Relaxed structures: amorphous Si63Al37 oxynitride with 50% N

A learned potential made each cell by melting and quenching, and DFT then relaxed it at 0 K.

A cell of the glass, with its volume free (Al15N29O29Si25), relaxed in r2SCAN+rVV10:
98
Lattice="10.3818 0 0 0 10.3818 0 0 0 10.3818" pbc="T T T"
N 8.182 4.974 0.116
O 5.722 5.708 0.41
O 8.293 2.338 0.463
Si 7.24 6.29 0.588
O 1.776 2.271 0.83
O 3.666 0.324 0.875
Si 7.897 0.928 1.233
Si 8.483 3.823 1.265
O 6.236 1.028 1.391
N 0.143 6.675 1.445
O 8.94 8.819 1.364
Al 2.06 6.874 1.599
O 9.984 3.835 1.759
N 7.678 6.703 2.197
Si 9.231 7.487 2.241
O 8.96 0.751 2.403
N 2.977 8.24 2.368
Si 3.226 9.883 2.385
Si 2.078 2.193 2.455
O 7.436 3.686 2.549
N 3.622 2.977 2.559
O 2.18 5.348 2.637
O 2.026 0.575 2.73
Al 5.005 1.705 2.706
Al 0.474 4.739 2.918
Si 3.632 4.585 3.235
N 4.743 5.832 3.237
N 4.551 10.378 3.273
Al 6.419 6.58 3.489
O 9.793 7.998 3.639
O 7.208 10.067 3.609
N 1.117 2.994 3.651
Al 3.87 7.45 3.803
Si 8.599 0.472 4.029
Si 7.203 3.144 4.101
N 5.75 2.383 4.174
O 9.745 5.019 4.311
Si 5.73 9.769 4.273
O 10.362 0.787 4.548
N 8.519 2.155 4.512
N 5.582 8.066 4.479
Si 10.191 2.476 4.677
O 3.142 4.394 4.889
N 7.751 6.812 5.183
Al 9.193 7.975 5.22
Al 2.248 2.906 5.278
N 2.84 7.294 5.284
N 7.244 4.268 5.355
Si 8.549 5.297 5.384
O 3.39 1.636 5.491
O 1.157 9.426 5.498
Si 5.017 1.801 5.615
N 8.72 9.764 5.64
N 5.815 0.232 5.796
Al 3.433 5.761 6.047
Si 6.212 7.288 5.963
Si 10.357 10.372 6.015
N 0.582 2.839 6.17
N 5.262 5.901 6.215
Si 1.746 8.107 6.198
O 0.17 7.31 6.264
Si 6.095 4.458 6.642
Si 7.161 10.002 6.669
N 5.211 3 6.812
O 9.197 5.146 6.88
N 6.65 8.417 7.197
Al 0.411 5.858 7.278
N 2.268 5.636 7.472
N 0.27 0.507 7.625
O 7.733 0.615 7.731
Si 0.291 2.304 7.779
N 2.041 8.547 7.84
N 6.669 4.783 8.258
O 9.165 2.828 8.398
Al 4.837 2.84 8.569
Al 2.963 7.142 8.623
O 1.469 2.949 8.706
Al 8.612 4.701 8.694
Si 0.891 9.521 8.65
N 4.779 7.028 8.767
Si 6.011 8.196 8.825
Al 7.882 1.699 9.045
N 0 5.461 9.022
Al 1.971 4.68 9.061
O 4.071 4.348 9.194
Si 5.34 5.473 9.217
O 3.752 1.594 9.285
O 6.155 1.992 9.381
N 10.138 8.399 9.4
O 5.49 9.607 9.372
O 1.527 0.029 9.851
N 7.357 7.704 9.872
N 2.123 6.478 10.148
Si 0.37 6.73 10.082
O 8.178 0.084 10.177
Al 5.205 0.673 10.197
Si 8.646 8.814 10.171
Si 2.527 1.187 10.281

A cell of the glass, with its volume free (Al15N29O29Si25), relaxed in r2SCAN+rVV10:
98
Lattice="10.2463 0 0 0 10.2463 0 0 0 10.2463" pbc="T T T"
Al 1.192 3.978 0.091
N 0.702 7.401 0.089
O 5.765 9.164 0.177
Si 5.721 5.188 0.3
O 5.219 6.714 0.355
Si 1.548 8.783 0.51
N 3.264 8.587 0.716
O 7.631 2.015 1.028
N 8.233 9.366 1.093
N 2.523 2.845 1.209
O 8.649 5.977 1.235
Al 9.815 0.008 1.333
Si 9.095 2.767 1.294
Si 6.095 1.805 1.427
Al 1.769 1.159 1.558
N 1.147 5.038 1.619
Al 0.11 6.471 1.607
N 6.28 4.763 1.853
N 10.23 1.678 2.06
N 0.966 9.307 2.132
O 6.1 0.361 2.29
O 3.249 0.39 2.376
Si 2.224 4.109 2.431
Si 3.405 8.959 2.392
Si 7.808 5.105 2.45
N 8.706 3.719 2.636
Si 7.403 9.592 2.563
O 5.14 2.448 2.666
N 3.576 4.899 3.001
Al 5.203 4.174 3.228
O 10.073 7.212 3.297
N 2.591 7.724 3.257
O 6.973 8.294 3.43
O 4.699 9.034 3.467
O 8.284 0.252 3.611
Al 4.724 0.787 3.592
Si 1.016 8.349 3.593
Al 9.891 2.926 3.712
O 7.667 5.905 3.841
O 1.443 3.468 3.856
Si 3.281 6.281 3.931
Si 5.684 8.06 4.438
Al 9.102 6.396 4.617
N 4.905 6.548 4.639
O 6.238 1.415 4.824
O 9.906 4.895 4.802
O 3.596 0.691 4.923
Si 7.921 1.112 4.974
O 5.458 4.006 5.081
N 2.131 5.948 5.117
Si 1.192 4.576 5.214
N 0.815 8.993 5.158
N 9.152 2.258 5.253
Al 2.408 9.897 5.698
O 6.013 8.605 5.915
Al 5.287 2.376 6.048
Si 5.17 5.428 5.983
O 3.403 8.486 6.133
O 9.013 7.332 6.18
O 7.903 0.166 6.276
O 3.602 2.707 6.517
N 1.06 3.695 6.638
Al 2.814 6.869 6.647
Si 0.143 8.322 6.627
Si 9.774 2.902 6.799
O 6.705 5.591 6.836
N 3.914 5.42 7.093
Al 4.782 9.085 7.104
N 2.032 0.424 7.329
O 8.622 3.987 7.354
N 1.246 7.324 7.472
Si 3.272 1.507 7.635
N 6.245 2.739 7.603
Al 2.686 4.062 7.595
Si 8.6 0.35 7.71
N 4.766 0.619 7.675
Al 7.997 6.828 7.663
Si 7.083 4.15 7.848
N 9.772 1.599 7.923
N 9.813 9.368 7.855
Si 0.708 0.389 8.367
O 4.376 8.056 8.456
Si 5.952 1.391 8.661
O 9.373 6.119 8.664
O 7.454 7.964 8.828
N 7.348 0.377 8.888
N 2.842 2.632 8.865
Si 0.754 6.541 8.858
O 1.624 5.119 8.989
N 6.966 4.883 9.373
Al 8.692 5.013 9.907
Si 7.291 9.197 9.869
Si 4.612 8.085 10.031
N 1.017 0.115 10.12
N 5.205 1.836 10.231
Si 3.796 2.864 10.228
N 9.679 3.527 10.164
O 4.353 4.379 10.225

A cell of the glass, with its volume free (Al15N29O29Si25), relaxed in r2SCAN+rVV10:
98
Lattice="10.3919 0 0 0 10.3919 0 0 0 10.3919" pbc="T T T"
O 9.939 5.522 0.038
Al 2.635 0.26 0.264
Al 8.191 7.832 0.343
Si 8.194 0.414 0.531
N 1.661 4.176 0.491
N 4.799 0.03 0.584
N 2.919 6.767 0.614
O 1.206 1.457 0.781
Si 5.548 1.575 0.754
N 7.131 4.419 0.792
Al 8.136 3.03 1.216
Si 0.214 4.733 1.325
O 9.48 10.341 1.333
O 7.103 1.39 1.404
O 4.793 2.495 1.896
O 4.733 5.491 1.994
Si 3.939 6.875 1.992
N 2.768 9.735 2
N 9.8 3.326 2.061
N 5.223 8.149 2.1
Si 4.469 9.741 2.137
Al 6.259 4.755 2.296
N 8.268 8.037 2.287
Al 0.83 1.925 2.471
N 0.167 5.668 2.9
Al 9.324 9.689 2.937
O 2.551 1.992 3.038
Si 6.678 7.765 3.142
N 2.776 7.262 3.176
Si 4.193 1.858 3.311
Si 2.163 8.848 3.272
N 5.062 0.356 3.388
Al 8.932 6.657 3.374
O 7.944 0.184 3.521
O 6.844 3.555 3.482
O 2.594 4.695 3.547
N 7.028 6.092 3.489
O 0.215 0.629 3.571
O 0.51 8.554 3.635
Si 1.776 6.021 3.769
Al 9.809 4.077 3.916
Si 6.521 0.031 4.25
Al 2.436 3.288 4.515
N 0.66 2.983 4.566
Si 7.005 4.7 4.642
N 6.53 8.703 4.579
O 2.669 9.489 4.677
N 4.115 2.576 4.803
Si 0.303 1.437 5.047
N 9.237 7.278 5.102
N 8.607 4.701 5.229
Si 0.381 7.811 5.246
N 1.483 6.524 5.401
O 6.619 0.963 5.6
O 9.283 1.235 5.675
N 5.737 4.659 5.747
O 1.528 0.98 6.048
Si 4.498 3.576 6.034
Si 2.039 9.845 6.114
Si 7.033 8.464 6.239
O 3.012 4.315 6.33
Si 8.762 6.103 6.276
O 0.681 8.96 6.337
Si 7.978 0.829 6.522
N 7.285 6.858 6.736
Al 2.501 5.952 6.859
N 8.129 9.572 6.919
O 4.173 6.771 6.976
O 5.66 8.952 7.018
Al 5.855 5.848 7.101
O 3.1 9.371 7.193
O 4.868 2.865 7.493
O 9.776 5.806 7.565
Si 4.311 8.368 7.566
N 8.047 2.072 7.72
Al 6.603 3.003 8.263
O 6.551 4.801 8.386
Al 8.896 9.283 8.553
O 9.905 0.317 8.665
Si 9.405 1.826 8.73
N 1.79 6.405 8.763
O 0.282 2.834 8.934
Si 10.3 6.41 9.026
Si 4.214 2.942 9.12
N 4.286 8.172 9.208
N 9.482 7.802 9.41
N 2.915 1.943 9.477
N 4.132 4.636 9.522
N 5.693 2.338 9.692
Si 2.675 7.858 9.714
O 1.921 9.256 9.831
Si 1.5 2.647 10.045
Al 6.063 5.317 10.032
Si 2.709 5.332 10.105
N 7.482 9.547 10.054
O 8.694 1.903 10.242
Al 5.713 8.772 10.227
O 6.575 7.074 10.279

A cell of the glass, with its volume free (Al15N31O30Si27), relaxed in r2SCAN+rVV10:
103
Lattice="10.7296 0 0 0 10.7296 0 0 0 10.7296" pbc="T T T"
O 6.797 5.518 0.028
O 0.766 9.792 0.034
Si 5.158 5.896 0.121
O 5.25 7.495 0.117
O 7.709 0.447 0.259
O 8.965 8.575 0.461
O 4.417 9.899 0.666
Si 1.007 0.497 0.76
N 5.897 2.118 1.296
Al 6.478 3.93 1.276
O 1.532 3.159 1.429
N 4.82 4.859 1.364
O 10.329 0.708 1.572
Al 8.607 1.117 1.567
O 8.537 2.868 1.558
Al 0.815 5.232 1.601
N 0.516 7.162 1.566
N 2.269 0.662 1.834
Al 9.594 7.968 1.957
Al 3.554 10.106 2.172
O 2.595 8.69 2.285
N 7.414 4.907 2.537
N 2.319 5.404 2.539
Si 2.112 2.142 2.692
Si 8.783 3.966 2.742
O 10.352 4.478 2.677
Si 3.797 4.574 2.672
Al 4.933 1.691 2.776
O 6.353 7.675 2.898
Si 1.262 8.098 2.913
N 3.607 2.891 3.031
Al 10.615 0.355 3.322
O 8.703 0.457 3.277
Si 7.386 6.393 3.324
N 10.65 9.184 3.336
N 8.941 7.053 3.386
N 4.511 0.116 3.6
N 0.843 1.889 3.796
Si 2.413 5.826 4.173
N 8.905 3.346 4.314
N 4.07 5.361 4.257
Al 0.055 3.435 4.389
N 1.741 7.392 4.436
Si 6.28 8.08 4.524
Al 9.399 8.325 4.601
Si 7.93 0.028 4.681
O 6.972 1.365 4.858
N 6.656 6.408 4.944
N 7.618 9.133 4.864
O 1.358 4.796 4.979
O 4.902 8.671 5.138
Si 4.272 10.203 5.168
Si 7.626 2.977 5.262
N 6.053 3.615 5.324
Si 5.439 5.242 5.269
N 2.584 9.939 5.711
O 9.18 0.162 5.763
Si 1.703 8.433 5.79
O 10.701 3.184 6.155
N 10.578 8.507 6.311
Al 5.844 2.039 6.416
N 5.052 0.375 6.521
Al 1.108 4.389 6.671
O 4.86 5.586 6.785
N 7.799 2.419 6.968
Si 9.911 10.059 7.02
Al 1.974 0.315 7.055
Al 9.805 2.157 7.197
N 2.085 7.547 7.239
N 0.227 0.707 7.354
O 2.404 3.516 7.377
N 0.197 5.532 7.752
Si 0.435 7.211 7.764
O 4.955 3.172 7.902
O 3.268 1.152 8.103
Si 5.438 4.844 8.067
Si 4.72 0.053 8.179
N 7.147 4.889 8.257
Si 3.388 2.791 8.366
O 1.77 9.85 8.391
Si 7.892 3.318 8.463
Si 2.761 8.516 8.488
N 9.353 9.896 8.621
N 9.576 3.258 8.678
N 4.345 9.215 8.665
Si 10.303 4.71 9.126
O 7.874 7.502 9.057
Al 0.321 10.714 9.148
O 5.595 0.783 9.32
N 10.668 7.7 9.289
O 4.647 5.391 9.361
Si 7.742 5.951 9.481
Si 9.14 8.472 9.576
O 7.075 2.752 9.768
O 3.039 3.122 9.9
O 9.188 5.477 10.026
N 0.885 1.494 10.115
N 2.749 7.877 10.056
O 0.744 4.461 10.341
Si 4.244 8.674 10.39
Si 1.54 2.965 10.55
Si 6.484 1.413 10.578
Al 1.081 8.009 10.723

A cell of the glass, with its volume free (Al15N29O29Si25), relaxed in r2SCAN+rVV10:
98
Lattice="10.3375 0 0 0 10.3375 0 0 0 10.3375" pbc="T T T"
Si 2.584 0.107 0.141
N 1.31 9.275 0.122
O 7.17 4.238 0.248
O 6.849 8.912 0.227
O 9.756 3.603 0.252
O 2.787 6.659 0.259
Al 0.794 4.811 0.514
N 5.283 5.916 0.502
O 4.611 2.497 0.645
O 7.994 6.514 0.992
Al 9.662 2.015 1.109
O 2.22 3.847 1.067
Si 6.736 5.496 1.229
Si 8.268 8.125 1.198
Si 4.072 6.712 1.312
O 8.004 1.804 1.394
Al 0.847 7.925 1.391
O 0.504 6.143 1.587
Al 5.83 9.223 1.681
N 3.016 0.534 1.761
O 4.467 8.19 1.801
Si 4.4 1.509 1.874
N 5.736 0.593 2.331
N 9.629 8.282 2.305
O 0.331 1.995 2.474
O 7.232 8.578 2.494
Si 7.213 1.363 2.685
Al 2.852 4.069 2.706
O 2.051 8.321 2.769
N 6.574 5.197 2.899
N 3.583 5.953 2.931
O 4.124 2.69 3.128
Al 2.26 10.047 3.13
Al 9.798 6.332 3.245
N 9.293 4.346 3.317
O 8.279 0.459 3.586
N 6.862 2.644 3.735
Si 0.113 3.096 3.67
Si 7.68 4.203 3.795
Al 8.517 8.832 3.792
Al 5.164 5.625 3.942
Si 2.478 7.142 3.883
N 1.619 3.828 3.978
N 1.016 6.468 4.338
O 8.459 7.024 4.307
Si 5.294 2.51 4.379
N 2.294 0.003 4.855
O 5.086 4.021 5.019
Si 8.955 0.806 5.116
N 10.072 2.113 5.08
Si 1.538 5.081 5.147
O 6.847 8.954 5.105
N 9.556 9.578 5.242
N 3.299 7.838 5.283
N 4.916 1.255 5.423
O 7.557 4.567 5.436
Al 7.352 7.37 5.64
O 3.075 5.354 5.709
N 5.617 6.331 5.714
Si 3.255 1.01 5.877
Si 2.41 9.097 6.075
Al 6.307 10.326 6.056
O 7.716 1.099 6.151
Si 6.128 4.706 6.206
O 2.355 2.304 6.281
Si 0.76 2.69 6.336
Si 3.942 6.618 6.345
N 0.626 4.433 6.381
Si 9.86 8.895 6.728
O 1.107 8.431 6.808
N 8.758 7.577 7.032
N 3.251 10.157 7.132
N 5.976 4.195 7.748
N 5.923 9.741 7.775
N 0.116 2.618 7.934
Si 0.182 4.424 7.996
N 3.838 6.629 8.026
N 9.754 10.101 8.032
Si 8.268 6.473 8.167
Si 4.459 0.069 8.303
Al 6.25 2.489 8.253
O 4.739 1.688 8.421
Si 9.382 1.418 8.492
N 8.939 4.977 8.499
N 6.715 6.759 8.578
N 7.95 2.291 8.879
Al 5.313 5.536 8.933
Al 6.564 8.526 8.889
N 1.179 5.257 9.087
Si 2.768 5.838 9.099
O 3.69 4.45 9.236
Si 8.359 3.789 9.622
O 2.258 1.521 9.738
Si 10.205 9.631 9.651
O 3.975 9.847 9.774
O 9.852 0.888 10.104
Al 3.218 2.96 10.054
O 9.189 8.415 10.071

A cell of the glass, with its volume free (Al14N28O29Si25), relaxed in r2SCAN+rVV10:
96
Lattice="10.3884 0 0 0 10.3884 0 0 0 10.3884" pbc="T T T"
Si 8.606 9.667 0.203
N 7.393 0.494 0.298
O 7.883 8.248 0.411
Si 8.13 4.216 0.612
Al 6.783 6.937 0.62
Si 0.888 0.617 0.822
N 4.296 4.089 0.974
O 0.215 2.068 1.072
N 10.106 9.747 1.15
Si 2.99 5.172 1.251
O 7.141 3.232 1.532
N 0.306 6.906 1.483
Si 4.105 0.488 1.569
Si 7.006 1.487 1.616
O 9.363 4.572 1.59
N 2.359 0.965 1.889
N 5.312 1.64 1.892
O 1.586 4.44 1.924
Al 1.39 2.629 2.211
O 3.291 6.524 2.158
O 6.78 6.438 2.317
Si 0.073 8.484 2.299
Si 0.137 5.416 2.36
Al 5.32 3.404 2.552
N 8.013 1.059 2.893
N 4.173 9.712 2.859
O 1.4 8.903 3.09
O 9.277 8.535 3.397
Al 2.49 10.156 3.434
N 4.182 4.515 3.549
Si 3.88 6.258 3.626
O 6.798 8.796 3.619
Si 6.737 7.033 3.797
O 1.04 2.534 3.885
Al 8.245 9.847 3.869
N 0.021 5.336 4.016
Si 5.162 9.063 4.039
N 5.058 7.321 4.206
Si 7.72 1.976 4.27
N 6.351 2.966 4.293
O 8.816 3.02 5.036
Al 8.939 4.833 4.988
N 2.804 6.046 5
N 7.676 6.218 4.996
Si 3.607 4.517 5.117
N 2.536 0.712 5.172
Si 1.567 2.185 5.342
N 8.036 0.644 5.372
Al 1.137 5.215 5.462
N 5.238 9.968 5.489
O 2.475 8.643 5.683
Si 5.923 3.249 5.899
N 2.392 3.594 5.961
O 7.687 8.658 6.133
Si 4.156 0.668 6.162
N 4.905 4.636 6.152
Al 9.13 1.734 6.38
O 0.455 1.77 6.426
O 9.989 4.727 6.547
Si 7.731 7.117 6.484
Al 2.788 7.175 6.48
Si 2.014 9.946 6.486
Al 6.845 10.103 6.481
N 4.86 2.109 6.598
O 1.328 6.302 7.029
N 6.974 3.89 7.246
O 0.631 9.6 7.229
O 9.113 6.974 7.338
N 3.213 0.148 7.544
Al 3.657 3.324 7.461
Si 5.835 5.179 7.504
N 6.43 6.743 7.515
Si 10.242 5.913 7.682
O 8.083 1.6 7.796
O 3.828 7.414 7.895
O 6.129 9.767 8.178
Al 5.497 8.084 8.346
Si 7.442 2.872 8.543
N 4.619 4.72 8.671
Si 0.448 9.519 8.855
N 3.288 2.489 9.077
O 9.251 9.732 9.074
Si 3.041 0.777 9.157
O 10.341 5.687 9.275
Al 3.92 6.34 9.348
O 5.985 2.429 9.379
O 0.949 8.052 9.358
N 1.441 0.306 9.619
Al 5.929 0.489 9.603
O 8.498 3.347 9.664
Si 4.53 3.401 9.824
O 5.3 7.335 9.996
N 2.424 5.933 10.227
Si 0.898 6.685 10.232
N 4.235 0.138 10.25
O 7.295 5.416 10.365
